Relaxed point defects in MnAlGe (P4/nmm)

Each is one defect in a periodic cell, named by the atoms that it adds and removes. Nearby atoms may have rearranged, and its site needn't be the most stable one. Unless it was free, the lattice is the bulk crystal's, which may come from another functional.

One interstitial H atom (Al4Ge4HMn4, net moment 10.8 μB), relaxed in r2SCAN with the lattice free:
13
Lattice="-4.0251 -3.9125 0 -4.025 3.9125 0 0 3.9125 -5.9051" pbc="T T T"
Mn -7.976 3.912 -5.878
Ge -5.846 3.912 -4.313
Ge -2.056 3.912 -4.313
H -3.951 -0.001 -4.242
Al -3.951 1.985 -4.213
Al -3.951 5.838 -4.213
Al -5.959 -0.001 -1.814
Al -1.942 -0.001 -1.814
Ge -3.951 -1.963 -1.71
Ge -3.951 1.961 -1.71
Mn -5.963 -1.957 -0.054
Mn -3.951 -0.001 -0.096
Mn -5.963 1.955 -0.054
